Relaxed structures: Pnma PtSi(100) on I4mm Pb2ZrTiO6(110) [perovskite (100)]

5 cells of PtSi(100) on 3 of Pb2ZrTiO6(110), with [001] along [1-11]; the film is strained by −1.7% and −5.0% in the plane and +3.9% along its normal. The learned potential PET-MAD placed the film on the substrate, for up to three pairs of terminations. DFT then relaxed up to 6 Å on each side of the interface, with the rest of the substrate held and the rest of the film rigid, and the same atoms of each slab alone.

The strained slab of Pnma PtSi(100) alone (50 Pt and 50 Si atoms), relaxed in r2SCAN+rVV10:
100
Lattice="5.7721 0 0 -0.5305 17.3081 0 0 0 26.88" pbc="T T F"
Si 2.757 1.327 6.638
Si 2.653 4.79 6.635
Si 2.549 8.25 6.633
Si 2.437 11.713 6.638
Si 2.338 15.175 6.633
Pt 1.353 3.037 7.49
Pt 1.247 6.499 7.487
Pt 1.141 9.955 7.489
Pt 1.034 13.425 7.489
Pt 0.929 16.878 7.489
Pt 4.869 1.306 7.757
Pt 4.763 4.769 7.758
Pt 4.656 8.229 7.758
Pt 4.551 11.692 7.756
Pt 4.444 15.153 7.758
Si 3.505 3.005 8.589
Si 3.397 6.466 8.59
Si 3.292 9.928 8.59
Si 3.186 13.389 8.59
Si 3.08 16.851 8.59
Si 0.837 1.209 9.428
Si 0.731 4.672 9.429
Si 0.625 8.133 9.429
Si 0.519 11.595 9.427
Si 0.413 15.056 9.43
Pt 2.106 2.948 10.544
Pt 2 6.41 10.546
Pt 1.894 9.871 10.545
Pt 1.788 13.332 10.545
Pt 1.682 16.795 10.545
Pt 4.382 1.258 10.623
Pt 4.275 4.72 10.624
Pt 4.169 8.182 10.624
Pt 4.063 11.643 10.623
Pt 3.957 15.105 10.624
Si 5.653 3.02 11.523
Si 5.547 6.482 11.524
Si 5.441 9.944 11.523
Si 5.335 13.405 11.523
Si 5.229 16.867 11.524
Si 2.779 1.295 12.419
Si 2.673 4.757 12.419
Si 2.567 8.218 12.419
Si 2.461 11.68 12.419
Si 2.355 15.141 12.419
Pt 1.389 3.02 13.404
Pt 1.283 6.482 13.404
Pt 1.177 9.943 13.404
Pt 1.07 13.405 13.404
Pt 0.964 16.867 13.404
Pt 5.004 1.243 13.48
Pt 4.898 4.704 13.48
Pt 4.792 8.166 13.48
Pt 4.686 11.627 13.48
Pt 4.58 15.089 13.48
Si 3.614 2.964 14.461
Si 3.508 6.426 14.461
Si 3.402 9.887 14.461
Si 3.295 13.349 14.461
Si 3.189 16.811 14.461
Si 0.747 1.225 15.366
Si 0.641 4.687 15.366
Si 0.535 8.148 15.366
Si 0.429 11.61 15.366
Si 0.323 15.071 15.366
Pt 2.033 2.979 16.289
Pt 1.927 6.441 16.289
Pt 1.821 9.902 16.289
Pt 1.715 13.364 16.289
Pt 1.609 16.826 16.289
Pt 4.302 1.297 16.372
Pt 4.196 4.759 16.372
Pt 4.09 8.22 16.372
Pt 3.984 11.682 16.372
Pt 3.878 15.143 16.372
Si 5.583 3.042 17.44
Si 5.477 6.504 17.44
Si 5.371 9.966 17.44
Si 5.265 13.427 17.44
Si 5.159 16.889 17.44
Si 2.801 1.288 18.296
Si 2.695 4.749 18.296
Si 2.589 8.211 18.296
Si 2.483 11.672 18.296
Si 2.376 15.134 18.296
Pt 1.466 2.991 19.201
Pt 1.36 6.453 19.201
Pt 1.254 9.915 19.201
Pt 1.147 13.376 19.201
Pt 1.041 16.838 19.201
Pt 4.985 1.257 19.326
Pt 4.879 4.719 19.326
Pt 4.773 8.18 19.326
Pt 4.667 11.642 19.326
Pt 4.561 15.104 19.326
Si 3.612 2.964 20.22
Si 3.506 6.426 20.22
Si 3.4 9.888 20.22
Si 3.293 13.349 20.22
Si 3.187 16.811 20.22

The interface (90 O, 30 Pb, 50 Pt, 50 Si, 15 Ti and 15 Zr atoms), relaxed in r2SCAN+rVV10:
250
Lattice="5.7721 0 0 -0.5305 17.3081 0 0 0 48" pbc="T T F"
O 0.216 2.483 7.114
O 3.113 5.479 7.122
O 0.039 8.253 7.114
O 2.937 11.248 7.122
O -0.137 14.022 7.114
O 2.76 17.018 7.122
O 3.178 2.519 7.201
Zr 1.514 4.131 7.197
O 0.097 5.491 7.178
O 3.001 8.288 7.201
Zr 1.337 9.9 7.197
O -0.08 11.26 7.178
O 2.824 14.058 7.201
Zr 1.161 15.67 7.197
O -0.257 17.029 7.178
Ti 4.5 1.241 7.298
Ti 4.323 7.01 7.298
Ti 4.146 12.78 7.298
Pb 1.519 1.359 8.99
Pb 4.305 4.229 8.965
Pb 1.342 7.129 8.99
Pb 4.128 9.998 8.965
Pb 1.165 12.898 8.99
Pb 3.951 15.767 8.965
O 4.66 1.079 9.093
O 1.671 3.965 9.145
O 4.483 6.848 9.093
O 1.494 9.734 9.145
O 4.306 12.617 9.093
O 1.317 15.503 9.145
O 3.076 2.59 11.125
O 0.221 5.396 11.149
O 2.899 8.36 11.125
O 0.044 11.165 11.149
O 2.722 14.129 11.125
O -0.133 16.935 11.149
Zr 4.483 1.246 11.174
O 0.354 2.541 11.163
Ti 1.515 4.126 11.165
O 3.079 5.32 11.159
Zr 4.306 7.015 11.174
O 0.177 8.31 11.163
Ti 1.338 9.896 11.165
O 2.903 11.089 11.159
Zr 4.13 12.784 11.174
O 0 14.079 11.163
Ti 1.162 15.665 11.165
O 2.726 16.858 11.159
Pb 1.448 1.395 13.149
O 1.716 3.933 13.09
Pb 4.246 4.279 13.149
Pb 1.271 7.164 13.149
O 1.539 9.703 13.09
Pb 4.069 10.049 13.149
Pb 1.094 12.933 13.149
O 1.363 15.472 13.09
Pb 3.892 15.818 13.149
O 4.691 1.049 13.208
O 4.514 6.818 13.208
O 4.337 12.588 13.208
Ti 4.495 1.239 15.158
O 0.276 2.449 15.158
O 3.178 2.515 15.158
Zr 1.508 4.136 15.158
O 3.156 5.418 15.158
O 0.105 5.496 15.158
Ti 4.318 7.008 15.158
O 0.1 8.218 15.158
O 3.002 8.285 15.158
Zr 1.331 9.905 15.158
O 2.979 11.188 15.158
O -0.072 11.265 15.158
Ti 4.141 12.778 15.158
O -0.077 13.988 15.158
O 2.825 14.054 15.158
Zr 1.154 15.675 15.158
O -0.248 17.035 15.158
O 2.802 16.957 15.158
O 4.691 1.049 17.109
O 4.514 6.818 17.109
O 4.337 12.588 17.109
Pb 1.448 1.395 17.168
O 1.716 3.933 17.226
Pb 4.246 4.279 17.168
Pb 1.271 7.164 17.168
O 1.539 9.703 17.226
Pb 4.069 10.049 17.168
Pb 1.094 12.933 17.168
O 1.363 15.472 17.226
Pb 3.892 15.818 17.168
Zr 4.482 1.251 19.177
O 0.358 2.533 19.177
O 3.08 2.611 19.177
Ti 1.52 4.124 19.177
O 3.074 5.334 19.177
O 0.204 5.4 19.177
Zr 4.305 7.02 19.177
O 0.182 8.303 19.177
O 2.903 8.38 19.177
Ti 1.343 9.893 19.177
O 2.897 11.103 19.177
O 0.027 11.169 19.177
Zr 4.128 12.79 19.177
O 0.005 14.072 19.177
O 2.726 14.15 19.177
Ti 1.167 15.662 19.177
O -0.15 16.939 19.177
O 2.72 16.872 19.177
Pb 1.129 12.91 21.109
O 1.375 15.475 21.068
Pb 3.898 15.804 21.149
O 4.764 1.079 21.211
Pb 1.406 1.345 21.17
O 1.71 4.019 21.167
Pb 4.185 4.191 21.204
Pb 1.26 7.175 21.179
O 1.426 9.669 21.178
Pb 4.151 10.094 21.237
O 4.399 12.487 21.198
O 4.569 6.853 21.304
O 2.833 14.063 22.942
O -0.042 13.958 23.017
O 2.748 17.03 23.02
O 0.325 2.453 23.112
O 3.2 2.568 23.118
O 2.921 11.237 23.137
Ti 4.088 12.785 23.135
Zr 1.22 15.619 23.145
Ti 4.42 1.197 23.168
Zr 1.577 4.07 23.245
O 3.145 5.45 23.175
Ti 4.195 6.995 23.193
O 2.922 8.259 23.173
O -0.08 11.2 23.249
O -0.209 17.026 23.186
Zr 1.375 9.859 23.25
O 0.077 8.195 23.409
O 0.202 5.501 23.558
Pb 1.231 0.986 24.914
Pb 0.978 12.923 24.902
O 4.741 1.226 25.038
O 4.349 12.832 25.023
O 1.582 15.288 25.111
Pb 0.899 6.957 25.185
O 4.248 6.99 25.288
O 1.663 3.638 25.429
O 1.5 9.955 25.463
Pb 4.556 3.511 25.579
Pb 4.303 10.514 25.556
Pb 3.918 15.411 25.664
Si 3.719 6.938 26.827
Si 1.817 3.546 27.069
Si 1.625 10.157 27.097
Si 2.126 0.008 27.509
Si 1.677 13.77 27.54
Pt 3.292 1.938 28.104
Pt 3.309 5.013 28.077
Pt 2.983 11.885 28.092
Pt 3.124 8.704 28.224
Pt 5.394 10.37 28.343
Pt 5.639 3.472 28.378
Pt 5.255 13.823 28.446
Pt 2.941 15.562 28.362
Pt 5.181 17.29 28.437
Pt 5.369 6.913 28.531
Si 1.173 5.309 29.046
Si 0.965 8.629 29.184
Si 1.177 1.795 29.256
Si 0.85 12.067 29.268
Si 0.683 15.586 29.372
Si 4.02 0.085 30.137
Si 3.924 3.505 30.137
Si 3.704 10.468 30.125
Si 3.799 6.998 30.242
Si 3.596 13.883 30.173
Pt 2.514 5.224 31.096
Pt 2.642 1.771 31.181
Pt 2.417 8.723 31.153
Pt 2.32 12.154 31.183
Pt 2.225 15.628 31.234
Pt 0.354 3.447 31.26
Pt 0.248 6.936 31.325
Pt 0.139 10.399 31.254
Pt 0.044 13.855 31.306
Pt -0.064 17.305 31.303
Si 4.862 1.713 32.214
Si 4.742 5.155 32.191
Si 4.646 8.647 32.217
Si 4.541 12.083 32.215
Si 4.446 15.556 32.23
Si 1.954 3.434 33.09
Si 1.848 6.896 33.09
Si 1.742 10.357 33.09
Si 1.636 13.819 33.09
Si 1.53 17.28 33.09
Pt 3.345 1.709 34.075
Pt 3.238 5.17 34.075
Pt 3.132 8.632 34.075
Pt 3.026 12.094 34.075
Pt 2.92 15.555 34.075
Pt 5.608 0.025 34.151
Pt 5.501 3.486 34.151
Pt 5.395 6.948 34.151
Pt 5.289 10.41 34.151
Pt 5.183 13.871 34.151
Si 1.119 1.765 35.132
Si 1.013 5.226 35.132
Si 0.907 8.688 35.132
Si 0.801 12.15 35.132
Si 0.695 15.611 35.132
Si 4.092 0.042 36.037
Si 3.986 3.504 36.037
Si 3.88 6.966 36.037
Si 3.774 10.427 36.037
Si 3.668 13.889 36.037
Pt 2.7 1.75 36.96
Pt 0.431 3.432 37.043
Pt 2.594 5.212 36.96
Pt 0.325 6.894 37.043
Pt 2.488 8.673 36.96
Pt 0.219 10.355 37.043
Pt 2.382 12.135 36.96
Pt 0.113 13.817 37.043
Pt 2.276 15.596 36.96
Pt 0.007 17.279 37.043
Si 4.922 1.686 38.111
Si 4.816 5.148 38.111
Si 4.71 8.61 38.111
Si 4.604 12.071 38.111
Si 4.498 15.533 38.111
Si 1.932 3.442 38.967
Si 1.826 6.903 38.967
Si 1.72 10.365 38.967
Si 1.614 13.826 38.967
Si 1.508 17.288 38.967
Pt 3.268 1.738 39.872
Pt 3.161 5.199 39.872
Pt 3.055 8.661 39.872
Pt 2.949 12.123 39.872
Pt 2.843 15.584 39.872
Pt 5.626 0.01 39.996
Pt 5.52 3.472 39.996
Pt 5.414 6.933 39.996
Pt 5.308 10.395 39.996
Pt 5.202 13.857 39.996
Si 1.121 1.765 40.891
Si 1.015 5.226 40.891
Si 0.909 8.688 40.891
Si 0.803 12.149 40.891
Si 0.697 15.611 40.891
